Relaxed structures from a DFT study of interstitial H in amorphous In-W oxide (In:W = 14:1)

They can include metastable forms and reference structures, such as a clean host or a free molecule. Learned potentials proposed many of the starting structures, and made any amorphous part.

A periodic cell (HIn56O96W4, charge +1), relaxed in r2SCAN:
157
Lattice="12.7245 0 0 0 12.7245 0 0 0 12.7245" pbc="T T T"
O 9.841 5.863 0.041
O 7.75 0.141 0.084
In 11.641 1.837 0.137
O 1.014 2.754 0.192
In 2.099 0.917 0.349
In 5.613 0.315 0.439
O 3.737 3.965 0.355
O 11.347 3.841 0.639
In 1.811 6.473 0.599
W 6.588 6.98 0.628
In 8.866 4.09 0.662
O 6.912 5.039 0.673
O 12.427 6.605 0.65
O 1.351 10.384 0.878
O 3.697 12.444 0.876
In 12.452 8.83 1.029
O 5.772 8.526 1.139
In 12.317 11.766 1.133
O 10.393 8.408 1.174
O 8.364 10.584 1.686
O 11.134 0.696 1.802
O 8.712 2.358 1.809
O 7.822 7.156 1.919
In 0.353 3.816 1.992
In 10.724 6.346 2.035
O 1.257 0.039 2.086
O 2.023 5.164 2.129
In 8.347 0.299 2.158
W 3.873 3.773 2.16
O 1.273 7.862 2.323
O 6.221 12.304 2.338
O 2.497 2.603 2.413
O 5.17 2.59 2.412
O 4.901 5.524 2.4
In 2.906 11.27 2.456
In 6.45 10.097 2.607
O 11.807 10.276 2.618
O 9.261 4.921 2.699
H 1.725 8.63 2.763
In 9.746 9.771 3.14
O 12.177 5.318 3.321
O 4.522 10.111 3.302
O 12.63 2.546 3.635
O 10.02 7.577 3.649
In 8.43 3.176 3.733
In 1.589 1.206 3.806
In 8.193 6.428 3.84
O 9.541 12.205 3.768
In 11.157 0.864 3.907
O 1.957 9.981 3.862
O 3.423 0.167 4.03
In 5.421 0.832 3.967
O 7.474 1.302 3.991
O 3.581 4.425 3.971
In 1.219 6.352 4.011
W 4.694 6.164 4.176
O 6.122 7.225 4.155
O 3.273 7.266 4.281
O 7.807 9.92 4.277
In 0.08 10.273 4.587
O 0.152 12.572 4.74
O 10.196 2.641 4.846
O 7.484 4.68 4.828
In 11.905 4.07 5.123
O 0.156 7.794 5.137
In 3.631 9.542 5.114
O 10.781 9.736 5.156
In 8.092 12.239 5.334
O 1.222 4.793 5.594
In 10.722 7.526 5.626
O 4.78 2.109 5.711
O 6.018 12.247 5.66
O 1.889 1.977 5.796
In 3.28 3.667 5.823
O 4.845 5.428 5.803
O 8.435 7.184 5.844
O 10.9 5.506 6.336
In 7.602 9.063 6.253
O 10.874 0.221 6.403
In 3.36 0.577 6.374
O 3.363 11.224 6.424
O 5.495 9.316 6.46
O 8.063 1.103 6.717
In 7.286 5.569 6.715
In 0.147 0.815 6.78
In 9.86 2.019 6.837
O 0.283 10.322 6.794
O 2.73 8.596 6.893
O 8.692 10.866 6.906
In 10.873 10.869 6.923
O 12.112 2.842 7.063
In 0.676 8 7.148
In 6.276 1.853 7.292
In 5.307 11.301 7.373
O 6.434 3.918 7.739
O 11.237 8.025 7.697
O 1.786 0.159 7.843
In 1.002 4.139 7.782
O 3.096 4.109 7.802
O 5.883 6.674 7.89
O 4.701 0.669 8.135
In 4.478 8.26 8.067
In 2.039 10.648 8.075
O 0.505 6.089 8.303
O 8.072 8.652 8.32
In 10.772 6.026 8.463
O 9.532 2.844 8.64
O 8.625 5.733 8.552
In 4.749 5.012 8.762
O 4.074 10.292 8.908
O 10.821 10.719 9.01
O 12.032 0.63 9.064
In 8.581 10.493 9.118
O 6.504 11.051 9.092
O 0.983 8.71 9.173
In 7.889 3.904 9.444
O 6.834 1.915 9.497
In 11.411 2.598 9.528
O 3.549 6.773 9.466
In 7.265 7.18 9.533
O 0.93 2.871 9.578
In 11.634 8.977 9.793
In 1.288 0.632 9.879
O 11.342 4.583 9.908
In 1.509 6.834 9.989
O 5.665 8.55 9.977
O 1.485 11.292 10.013
In 4.807 1.563 10.153
O 6.387 5.293 10.237
O 4.185 3.688 10.357
O 8.875 12.17 10.387
O 10.981 7.103 10.459
W 5.373 10.605 10.56
In 11.036 12.251 10.585
O 9.293 9.466 10.928
O 5.012 12.315 11.022
In 8.178 1.33 11.089
O 2.83 1.407 11.093
O 10.457 1.593 11.193
In 2.225 3.491 11.207
In 4.257 7.761 11.278
O 8.21 3.393 11.492
O 1.238 5.333 11.466
O 3.911 9.878 11.522
In 1.738 10.012 11.58
O 12.482 9.286 11.686
O 6.666 10.343 11.74
In 11.689 5.369 11.772
O 2.235 7.83 11.841
In 5.703 4.144 11.927
O 7.521 7.422 11.862
O 0.26 0.288 12.013
In 9.671 7.807 12.041
O 5.72 2.034 12.058
In 8.709 10.953 12.346
O 4.932 6.35 12.55
O 10.738 11.48 12.488

A periodic cell (HIn56O96W4, charge +1), relaxed in HSE06:
157
Lattice="12.7245 0 0 0 12.7245 0 0 0 12.7245" pbc="T T T"
O 9.84 5.847 0.044
O 7.743 0.149 0.087
In 11.672 1.842 0.116
O 1.047 2.734 0.188
In 2.104 0.895 0.331
In 5.607 0.3 0.423
O 3.75 3.977 0.374
O 11.399 3.841 0.62
O 6.889 5.035 0.647
In 1.77 6.479 0.582
O 12.405 6.618 0.629
W 6.592 6.988 0.628
In 8.83 4.096 0.669
O 1.325 10.379 0.86
O 3.701 12.438 0.872
In 12.43 8.838 1.018
In 12.327 11.771 1.126
O 10.387 8.393 1.176
O 5.84 8.544 1.165
O 8.373 10.607 1.704
O 11.196 0.717 1.782
O 8.729 2.363 1.824
O 7.816 7.093 1.92
In 0.364 3.808 1.987
In 10.721 6.333 2.032
O 1.284 0.029 2.087
O 2.008 5.177 2.101
In 8.304 0.321 2.175
W 3.849 3.791 2.171
O 1.243 7.862 2.32
O 6.209 12.316 2.334
O 2.48 2.629 2.434
O 4.885 5.521 2.415
O 5.133 2.623 2.45
In 2.918 11.287 2.472
In 6.458 10.115 2.633
O 11.791 10.286 2.611
O 9.263 4.914 2.696
H 1.701 8.625 2.745
In 9.746 9.754 3.14
O 12.182 5.313 3.312
O 4.523 10.124 3.314
O 12.638 2.556 3.631
In 8.451 3.174 3.747
O 10.022 7.565 3.653
In 1.591 1.207 3.8
O 9.525 12.276 3.776
In 11.161 0.898 3.863
In 8.201 6.42 3.853
O 1.949 10.009 3.87
O 3.428 0.179 4.03
In 5.418 0.834 3.987
O 7.446 1.33 3.987
O 3.531 4.459 3.974
In 1.212 6.344 4.01
O 6.115 7.205 4.141
W 4.682 6.17 4.172
O 3.267 7.266 4.301
O 7.823 9.904 4.271
In 0.072 10.305 4.581
O 0.123 12.6 4.73
O 10.213 2.631 4.858
O 7.557 4.678 4.863
In 11.911 4.073 5.123
In 3.619 9.562 5.118
O 0.161 7.766 5.153
O 10.797 9.74 5.157
In 8.108 12.265 5.355
O 1.207 4.784 5.59
In 10.737 7.517 5.621
O 4.777 2.103 5.728
O 6.043 12.242 5.664
O 1.903 1.966 5.786
In 3.283 3.659 5.808
O 4.883 5.406 5.767
O 8.424 7.193 5.847
O 10.903 5.505 6.335
In 7.611 9.07 6.259
In 3.361 0.586 6.395
O 3.38 11.242 6.429
O 10.885 0.206 6.473
O 5.505 9.321 6.463
O 8.061 1.145 6.699
In 7.287 5.569 6.723
In 0.148 0.821 6.766
In 9.877 2.008 6.845
O 0.285 10.322 6.788
O 2.734 8.621 6.9
O 8.695 10.864 6.908
In 10.875 10.857 6.937
O 12.128 2.836 7.058
In 0.682 7.993 7.147
In 6.279 1.865 7.304
In 5.32 11.301 7.37
O 11.244 7.999 7.691
O 1.77 0.157 7.835
O 6.435 3.919 7.752
In 1.011 4.138 7.772
O 3.103 4.128 7.773
O 5.869 6.662 7.889
O 4.714 0.679 8.136
In 4.486 8.266 8.061
In 2.047 10.646 8.061
O 0.534 6.081 8.293
O 8.061 8.648 8.331
In 10.758 6.018 8.456
O 9.545 2.851 8.634
O 8.612 5.725 8.56
In 4.746 5.003 8.766
O 4.086 10.288 8.893
O 10.81 10.686 9.021
O 12.035 0.628 9.104
In 8.577 10.472 9.143
O 6.503 11.038 9.091
O 0.974 8.681 9.167
O 6.836 1.917 9.514
In 11.416 2.6 9.53
In 7.889 3.895 9.453
O 3.556 6.775 9.461
In 7.246 7.169 9.523
O 0.928 2.873 9.562
In 11.647 8.953 9.787
In 1.284 0.607 9.876
O 11.351 4.59 9.898
In 1.524 6.817 9.976
O 5.662 8.544 9.977
O 1.511 11.272 10
In 4.806 1.56 10.159
O 6.376 5.279 10.24
O 4.166 3.684 10.359
O 8.874 12.17 10.39
O 10.945 7.106 10.452
W 5.367 10.6 10.55
In 11.017 12.248 10.582
O 9.258 9.475 10.971
O 5.002 12.302 11.003
In 8.191 1.325 11.091
O 2.82 1.396 11.068
O 10.473 1.596 11.193
In 2.204 3.475 11.193
In 4.249 7.759 11.263
O 8.227 3.375 11.493
O 1.233 5.328 11.453
O 3.905 9.866 11.497
In 1.728 9.999 11.573
O 12.481 9.268 11.674
O 6.649 10.358 11.727
In 11.675 5.368 11.764
O 2.235 7.818 11.83
In 5.676 4.137 11.929
O 7.525 7.41 11.87
O 0.28 0.279 12.019
In 9.668 7.8 12.044
O 5.689 2.03 12.066
In 8.713 10.964 12.369
O 10.746 11.488 12.481
O 4.937 6.397 12.567

A periodic cell (In56O96W4), relaxed in r2SCAN:
156
Lattice="12.7245 0 0 0 12.7245 0 0 0 12.7245" pbc="T T T"
In 11.531 1.779 0.073
O 4.298 6.519 0.082
O 7.873 0.086 0.212
O 0.859 2.711 0.164
In 2.036 0.909 0.415
O 11.031 3.745 0.44
O 4.044 3.828 0.351
In 5.683 12.684 0.435
In 2.038 6.373 0.482
In 8.874 4.35 0.575
O 6.805 4.999 0.567
O 12.651 5.885 0.731
W 6.199 6.919 0.803
O 1.221 10.458 0.825
O 3.687 12.414 0.891
O 11.405 8.408 1.166
In 12.191 11.747 1.172
O 5.588 8.533 1.417
O 8.549 2.566 1.722
O 8.321 10.208 1.74
O 10.992 0.735 1.812
In 0.171 3.994 1.769
In 10.877 6.502 1.932
O 7.643 7.082 1.865
O 2.152 4.892 2.008
W 3.857 3.725 2.142
In 0.435 9.044 2.147
O 1.184 0.061 2.155
In 8.423 0.515 2.172
O 2.693 2.359 2.213
O 1.739 7.544 2.189
O 5.114 5.682 2.385
O 6.295 12.275 2.412
O 9.37 5.08 2.602
In 2.907 11.428 2.578
O 5.248 2.72 2.664
In 6.422 10.043 2.723
O 11.803 10.521 2.917
O 12.21 5.408 3.327
In 9.719 9.965 3.318
O 4.473 10.266 3.403
O 12.676 2.682 3.5
O 10.031 7.76 3.53
In 8.417 3.321 3.64
O 9.517 12.212 3.747
In 1.598 1.401 3.83
In 1.402 6.285 3.807
In 8.273 6.545 3.762
O 1.776 10.06 3.809
In 5.465 0.897 3.947
In 11.173 0.912 3.909
O 3.644 4.559 3.914
O 7.544 1.374 3.996
O 3.401 0.296 4.089
W 4.877 6.289 4.132
O 3.432 7.324 4.245
O 6.226 7.444 4.22
O 7.771 10.059 4.411
O 10.215 2.713 4.702
O 0.206 0.053 4.794
O 7.557 4.815 4.782
In 0.062 10.514 4.863
In 11.977 4.122 5.036
O 0.203 7.851 4.973
In 3.551 9.49 5.058
O 10.748 9.766 5.302
In 7.993 12.238 5.296
In 10.795 7.531 5.518
O 1.247 5.168 5.639
O 4.933 2.115 5.706
O 5.936 12.287 5.657
O 2.072 2.287 5.785
In 3.666 3.759 5.792
O 5.041 5.493 5.755
O 8.518 7.24 5.817
O 10.844 5.44 6.206
O 10.756 0.267 6.264
In 3.351 0.634 6.347
In 7.564 9.039 6.311
O 3.238 11.202 6.368
O 5.476 9.308 6.462
O 8.116 1.089 6.69
In 9.856 2.128 6.678
In 7.372 5.632 6.744
O 2.788 8.367 6.678
In 0.985 7.229 6.83
In 0.036 0.542 6.924
O 12.158 2.719 6.917
O 0.088 10.892 6.942
In 10.547 11.027 6.937
O 8.44 10.904 6.991
In 6.352 1.828 7.302
In 5.244 11.265 7.351
O 11.373 7.739 7.548
In 1.183 3.761 7.621
O 6.524 3.919 7.708
O 3.237 4.095 7.757
O 1.856 0.306 7.86
O 5.94 6.657 7.983
In 4.463 8.171 8.01
In 1.992 10.54 8.013
O 4.731 0.643 8.054
O 0.523 5.695 8.253
In 10.86 5.808 8.35
O 8.021 8.561 8.382
O 9.594 2.885 8.513
O 8.689 5.74 8.604
O 1.126 8.55 8.689
In 4.81 4.982 8.833
O 3.966 10.147 8.781
O 10.578 10.575 8.935
O 11.98 0.443 9.083
In 11.869 8.96 9.171
O 6.378 11.004 9.165
In 8.431 10.363 9.255
In 7.954 3.872 9.412
O 3.471 6.709 9.391
O 6.878 1.863 9.471
In 11.375 2.451 9.52
O 0.885 2.731 9.532
In 7.263 7.178 9.747
In 1.266 0.529 9.912
O 11.198 4.462 9.941
In 1.304 6.749 9.912
O 1.459 11.199 9.934
O 5.566 8.593 10.03
In 4.788 1.437 10.074
O 4.268 3.51 10.335
O 6.404 5.212 10.273
O 11.73 7.125 10.39
W 5.123 10.56 10.541
O 8.818 11.981 10.518
O 4.382 12.161 10.58
In 11.05 11.911 10.69
In 8.155 1.209 11.125
O 10.39 1.398 11.117
In 2.235 3.4 11.133
O 8.956 9.183 11.13
O 12.084 9.796 11.09
O 2.751 1.376 11.171
In 4.059 7.704 11.191
O 1.452 5.239 11.373
O 8.15 3.333 11.484
O 3.699 9.788 11.487
O 1.9 7.864 11.644
In 1.47 9.95 11.56
In 11.675 5.311 11.722
O 5.818 1.632 11.945
In 5.902 3.807 11.874
O 6.851 7.368 11.947
O 0.156 0.173 12.038
In 10.663 8.335 11.968
O 6.275 10.797 11.959
In 8.526 10.794 12.464
O 9.964 6.26 12.64
O 10.562 11.334 12.671

A periodic cell (In56O96W4), relaxed in HSE06:
156
Lattice="12.7245 0 0 0 12.7245 0 0 0 12.7245" pbc="T T T"
In 11.541 1.776 0.057
O 4.319 6.557 0.091
O 7.868 0.093 0.219
O 0.857 2.705 0.154
In 2.035 0.904 0.41
O 11.016 3.732 0.416
O 4.094 3.824 0.381
In 5.672 12.676 0.42
In 2.015 6.378 0.476
In 8.862 4.341 0.594
O 6.805 4.999 0.551
O 12.642 5.855 0.695
W 6.209 6.923 0.793
O 1.192 10.447 0.801
O 3.686 12.414 0.89
O 11.422 8.383 1.179
In 12.205 11.753 1.161
O 5.64 8.542 1.413
In 0.176 3.99 1.746
O 11.052 0.742 1.796
O 8.563 2.558 1.753
O 8.332 10.245 1.761
In 10.879 6.49 1.936
O 7.624 7.041 1.886
O 2.153 4.888 1.973
W 3.844 3.736 2.148
In 0.441 9.057 2.144
O 1.216 0.048 2.158
In 8.362 0.516 2.193
O 2.688 2.368 2.203
O 1.692 7.521 2.197
O 5.096 5.676 2.389
O 6.271 12.285 2.405
O 9.375 5.075 2.604
In 2.936 11.45 2.598
O 5.207 2.744 2.729
In 6.429 10.052 2.734
O 11.8 10.524 2.903
O 12.216 5.394 3.303
In 9.719 9.972 3.337
O 4.473 10.252 3.41
O 12.684 2.692 3.483
O 10.03 7.757 3.547
In 8.438 3.314 3.659
O 9.51 12.25 3.747
In 1.603 1.408 3.819
In 1.386 6.273 3.819
In 8.281 6.536 3.775
O 1.77 10.081 3.812
In 11.172 0.946 3.867
O 3.587 4.583 3.914
In 5.461 0.898 3.971
O 7.523 1.381 4.003
O 3.406 0.296 4.095
W 4.856 6.29 4.117
O 6.206 7.421 4.209
O 3.419 7.323 4.26
O 7.776 10.063 4.417
O 10.228 2.696 4.716
O 0.175 0.094 4.78
O 7.631 4.804 4.812
In 0.058 10.596 4.834
In 11.989 4.122 5.024
O 0.203 7.795 5.007
In 3.54 9.497 5.066
O 10.78 9.778 5.296
In 8.001 12.237 5.314
In 10.806 7.535 5.525
O 1.221 5.136 5.632
O 4.933 2.1 5.727
O 5.076 5.455 5.702
O 5.95 12.277 5.668
O 2.097 2.272 5.757
In 3.679 3.742 5.769
O 8.492 7.247 5.825
O 10.853 5.44 6.183
O 10.762 0.253 6.316
In 7.566 9.042 6.332
In 3.349 0.635 6.361
O 3.242 11.207 6.381
O 5.486 9.309 6.48
O 8.112 1.103 6.679
In 9.866 2.104 6.684
In 7.35 5.622 6.741
O 2.795 8.374 6.686
In 1.006 7.229 6.839
In 0.034 0.557 6.924
O 12.182 2.724 6.908
O 0.109 10.916 6.912
In 10.565 11.011 6.944
O 8.463 10.887 6.988
In 6.354 1.823 7.31
In 5.242 11.261 7.356
In 1.183 3.787 7.612
O 11.295 7.719 7.58
O 6.51 3.908 7.714
O 3.234 4.118 7.72
O 1.845 0.327 7.854
O 5.91 6.641 7.973
In 4.462 8.175 8.017
In 1.985 10.53 8.011
O 4.74 0.644 8.058
O 0.542 5.717 8.247
In 10.819 5.772 8.302
O 8.001 8.559 8.418
O 9.616 2.914 8.494
O 8.663 5.716 8.591
O 1.09 8.545 8.672
In 4.788 4.973 8.836
O 3.966 10.143 8.778
O 10.58 10.559 8.932
O 11.987 0.452 9.105
In 11.84 8.923 9.187
O 6.377 10.974 9.161
In 8.437 10.353 9.28
In 7.941 3.855 9.403
O 3.465 6.721 9.391
O 6.892 1.854 9.475
In 11.378 2.462 9.52
O 0.883 2.741 9.516
In 7.222 7.154 9.73
In 1.266 0.523 9.905
O 11.229 4.484 9.911
In 1.292 6.747 9.924
O 1.475 11.199 9.923
O 5.551 8.581 10.044
In 4.796 1.433 10.076
O 4.263 3.493 10.329
O 6.388 5.198 10.261
O 11.752 7.139 10.451
W 5.12 10.556 10.535
O 8.824 11.989 10.515
O 4.398 12.155 10.562
In 11.046 11.909 10.678
In 8.164 1.209 11.131
O 10.396 1.414 11.108
In 2.218 3.387 11.11
O 12.085 9.806 11.075
O 2.739 1.372 11.161
In 4.037 7.706 11.19
O 8.996 9.225 11.172
O 1.535 5.25 11.367
O 8.145 3.329 11.479
O 3.698 9.791 11.47
In 1.459 9.954 11.544
O 1.897 7.874 11.643
In 11.611 5.317 11.719
O 5.815 1.625 11.942
In 5.908 3.801 11.869
O 6.266 10.808 11.942
O 0.174 0.179 12.04
O 6.879 7.358 11.954
In 10.683 8.351 11.992
In 8.55 10.819 12.485
O 9.951 6.261 12.662
O 10.58 11.364 12.658

A periodic cell (HIn56O96W4, charge +1), relaxed in r2SCAN:
157
Lattice="12.7245 0 0 0 12.7245 0 0 0 12.7245" pbc="T T T"
In 11.552 1.768 0.068
O 4.337 6.642 0.141
O 7.874 0.093 0.223
O 0.874 2.711 0.156
O 4.092 3.892 0.336
In 2.047 0.902 0.406
O 11.058 3.735 0.435
In 5.686 12.673 0.45
O 6.808 4.996 0.546
In 2.004 6.375 0.475
In 8.945 4.307 0.557
O 12.646 5.88 0.726
W 6.237 6.767 0.758
O 1.227 10.462 0.829
O 3.689 12.4 0.891
O 11.413 8.401 1.16
In 12.19 11.749 1.172
O 5.52 8.574 1.501
H 4.565 8.697 1.566
O 8.542 2.59 1.73
O 10.981 0.738 1.808
In 0.193 3.991 1.765
O 8.317 10.223 1.755
In 10.872 6.506 1.931
O 7.554 7.216 1.873
O 2.172 4.907 2.012
O 1.178 0.075 2.148
W 3.887 3.721 2.126
In 8.434 0.535 2.178
O 2.707 2.366 2.185
O 1.765 7.571 2.169
In 0.432 9.051 2.151
O 5.152 5.658 2.389
O 6.297 12.291 2.434
O 5.275 2.693 2.603
O 9.302 5.129 2.572
In 2.889 11.451 2.591
In 6.455 10.112 2.79
O 11.805 10.527 2.915
O 12.205 5.409 3.313
In 9.729 9.98 3.325
O 4.449 10.222 3.353
O 12.679 2.688 3.493
O 10.021 7.77 3.522
In 8.399 3.35 3.649
In 1.6 1.41 3.82
In 1.4 6.3 3.788
In 8.249 6.591 3.76
O 1.774 10.065 3.813
O 9.514 12.225 3.753
In 11.17 0.927 3.908
O 3.706 4.512 3.901
In 5.47 0.922 3.959
O 7.549 1.4 4.001
O 3.403 0.302 4.085
W 4.887 6.254 4.152
O 3.45 7.301 4.199
O 6.221 7.426 4.256
O 7.795 10.065 4.436
O 10.209 2.736 4.694
O 0.204 0.061 4.786
O 7.49 4.852 4.754
In 0.061 10.537 4.864
In 11.992 4.126 5.033
O 0.206 7.836 4.956
In 3.551 9.484 5.051
O 10.757 9.772 5.305
In 8.006 12.262 5.315
In 10.798 7.536 5.512
O 1.288 5.154 5.611
O 5.941 12.281 5.641
O 4.91 2.13 5.711
O 2.047 2.266 5.784
In 3.601 3.765 5.799
O 4.966 5.506 5.802
O 8.528 7.244 5.82
O 10.85 5.441 6.196
O 10.754 0.278 6.26
In 3.349 0.63 6.345
In 7.579 9.046 6.328
O 3.246 11.194 6.366
O 5.487 9.311 6.452
O 2.806 8.334 6.647
O 8.11 1.113 6.699
In 9.859 2.143 6.674
In 7.377 5.64 6.738
In 0.995 7.222 6.814
In 0.039 0.549 6.919
O 12.152 2.724 6.915
O 0.092 10.901 6.945
In 10.552 11.036 6.942
O 8.444 10.918 7.004
In 6.34 1.844 7.299
In 5.253 11.26 7.348
O 11.38 7.737 7.543
In 1.165 3.749 7.648
O 6.528 3.93 7.706
O 3.219 4.059 7.782
O 1.857 0.303 7.862
O 4.741 0.627 8.045
O 5.949 6.655 7.985
In 4.467 8.16 7.987
In 1.999 10.547 8.015
O 0.519 5.693 8.238
In 10.861 5.808 8.338
O 8.038 8.562 8.383
O 9.59 2.887 8.516
O 8.688 5.739 8.603
O 1.139 8.544 8.668
In 4.809 4.969 8.817
O 3.972 10.117 8.782
O 10.582 10.573 8.939
O 11.974 0.441 9.084
In 11.884 8.965 9.157
O 6.38 10.99 9.17
In 8.438 10.363 9.263
In 7.956 3.873 9.408
O 3.468 6.692 9.37
O 6.869 1.879 9.48
In 11.362 2.445 9.528
O 0.868 2.724 9.547
In 7.27 7.173 9.725
In 1.258 0.521 9.911
O 11.196 4.464 9.935
In 1.294 6.746 9.898
O 1.472 11.194 9.937
O 5.583 8.574 10.05
In 4.77 1.407 10.06
O 4.269 3.491 10.321
O 6.394 5.212 10.287
O 11.741 7.128 10.391
W 5.129 10.546 10.543
O 8.818 11.978 10.526
O 4.364 12.134 10.569
In 11.051 11.905 10.689
In 8.151 1.196 11.12
O 10.38 1.402 11.127
In 2.231 3.391 11.121
O 8.952 9.182 11.143
O 12.099 9.796 11.08
O 2.752 1.368 11.161
In 4.038 7.691 11.151
O 1.478 5.243 11.367
O 8.129 3.334 11.499
O 3.713 9.767 11.511
O 1.903 7.857 11.633
In 1.479 9.952 11.564
In 11.676 5.32 11.711
In 5.903 3.743 11.824
O 5.804 1.6 11.936
O 0.159 0.168 12.034
O 6.882 7.348 11.962
In 10.675 8.354 11.96
O 6.274 10.801 11.966
In 8.528 10.799 12.475
O 9.954 6.242 12.64
O 10.57 11.315 12.668

A periodic cell (HIn56O96W4, charge +1), relaxed in HSE06:
157
Lattice="12.7245 0 0 0 12.7245 0 0 0 12.7245" pbc="T T T"
In 11.559 1.76 0.049
O 0.868 2.703 0.14
O 4.384 6.678 0.141
O 7.869 0.1 0.229
In 2.045 0.899 0.401
O 11.038 3.715 0.411
O 4.149 3.879 0.376
In 5.676 12.662 0.432
O 6.806 4.999 0.537
In 1.958 6.381 0.464
In 8.933 4.288 0.581
O 12.625 5.845 0.679
W 6.262 6.77 0.738
O 1.197 10.447 0.806
O 3.688 12.401 0.891
O 11.43 8.374 1.174
In 12.205 11.754 1.163
O 5.571 8.591 1.498
H 4.621 8.723 1.535
In 0.189 3.984 1.736
O 11.037 0.742 1.791
O 8.554 2.574 1.761
O 8.33 10.264 1.777
In 10.865 6.494 1.934
O 7.547 7.182 1.893
O 2.163 4.9 1.958
W 3.862 3.738 2.139
O 1.209 0.062 2.151
In 8.379 0.527 2.199
O 2.699 2.374 2.175
O 1.708 7.539 2.18
In 0.438 9.064 2.153
O 5.13 5.649 2.398
O 6.274 12.3 2.424
O 9.305 5.118 2.578
In 2.918 11.473 2.61
O 5.22 2.733 2.704
In 6.462 10.126 2.805
O 11.801 10.529 2.904
O 12.207 5.395 3.283
In 9.729 9.986 3.346
O 4.451 10.216 3.364
O 12.687 2.697 3.473
O 10.017 7.765 3.54
In 8.422 3.333 3.669
In 1.605 1.42 3.81
In 1.38 6.281 3.802
In 8.257 6.575 3.776
O 1.768 10.087 3.817
O 9.511 12.258 3.756
In 11.173 0.955 3.865
O 3.606 4.558 3.904
In 5.468 0.917 3.983
O 7.53 1.398 4.006
O 3.408 0.303 4.094
W 4.858 6.265 4.13
O 3.429 7.31 4.224
O 6.2 7.405 4.236
O 7.799 10.071 4.444
O 10.224 2.714 4.705
O 0.177 0.1 4.774
O 7.586 4.831 4.793
In 0.058 10.607 4.839
In 11.996 4.126 5.016
O 0.2 7.79 4.991
In 3.54 9.497 5.059
O 10.784 9.782 5.301
In 8.015 12.261 5.334
In 10.803 7.541 5.521
O 1.233 5.138 5.611
O 4.922 2.105 5.735
O 5.029 5.458 5.732
O 5.957 12.268 5.655
O 2.083 2.263 5.753
In 3.645 3.74 5.774
O 8.496 7.253 5.828
O 10.847 5.439 6.167
O 10.761 0.262 6.311
In 7.58 9.05 6.35
In 3.346 0.631 6.359
O 3.251 11.2 6.383
O 5.494 9.311 6.47
O 8.111 1.129 6.687
In 9.873 2.12 6.679
In 7.35 5.626 6.735
O 2.805 8.352 6.66
In 1.011 7.219 6.822
In 0.036 0.562 6.917
O 12.176 2.728 6.901
O 0.112 10.922 6.917
In 10.569 11.021 6.95
O 8.466 10.903 7.003
In 6.348 1.835 7.315
In 5.249 11.256 7.355
In 1.17 3.778 7.623
O 11.295 7.711 7.577
O 6.508 3.917 7.718
O 3.219 4.101 7.732
O 1.846 0.33 7.852
O 5.916 6.639 7.973
In 4.463 8.165 7.994
In 1.992 10.527 8.011
O 4.749 0.629 8.053
O 0.532 5.712 8.235
In 10.817 5.763 8.282
O 8.018 8.562 8.417
O 9.614 2.923 8.493
O 8.657 5.715 8.59
O 1.098 8.536 8.654
In 4.787 4.962 8.827
O 3.973 10.11 8.782
O 10.584 10.555 8.935
O 11.981 0.45 9.106
In 11.85 8.923 9.173
O 6.38 10.96 9.166
In 8.445 10.354 9.286
In 7.942 3.855 9.4
O 3.462 6.709 9.37
O 6.886 1.869 9.489
In 11.369 2.458 9.523
O 0.868 2.737 9.521
In 7.231 7.148 9.702
In 1.259 0.516 9.899
O 11.225 4.488 9.902
In 1.28 6.742 9.911
O 1.495 11.196 9.922
In 4.777 1.402 10.066
O 5.573 8.559 10.07
O 4.263 3.472 10.316
O 6.379 5.2 10.28
O 11.762 7.149 10.465
W 5.129 10.538 10.538
O 8.827 11.986 10.524
O 4.386 12.127 10.555
In 11.05 11.902 10.677
In 8.163 1.197 11.127
O 10.385 1.421 11.113
In 2.209 3.377 11.096
O 12.104 9.813 11.061
O 2.739 1.363 11.15
In 4.016 7.691 11.152
O 8.997 9.227 11.183
O 1.588 5.259 11.359
O 8.121 3.331 11.499
O 3.713 9.77 11.494
In 1.472 9.961 11.548
O 1.899 7.87 11.635
In 11.585 5.33 11.705
In 5.904 3.737 11.822
O 5.8 1.594 11.935
O 0.175 0.171 12.036
O 6.938 7.342 11.968
In 10.704 8.39 11.988
O 6.268 10.807 11.951
In 8.551 10.824 12.495
O 9.924 6.233 12.67
O 10.588 11.339 12.657
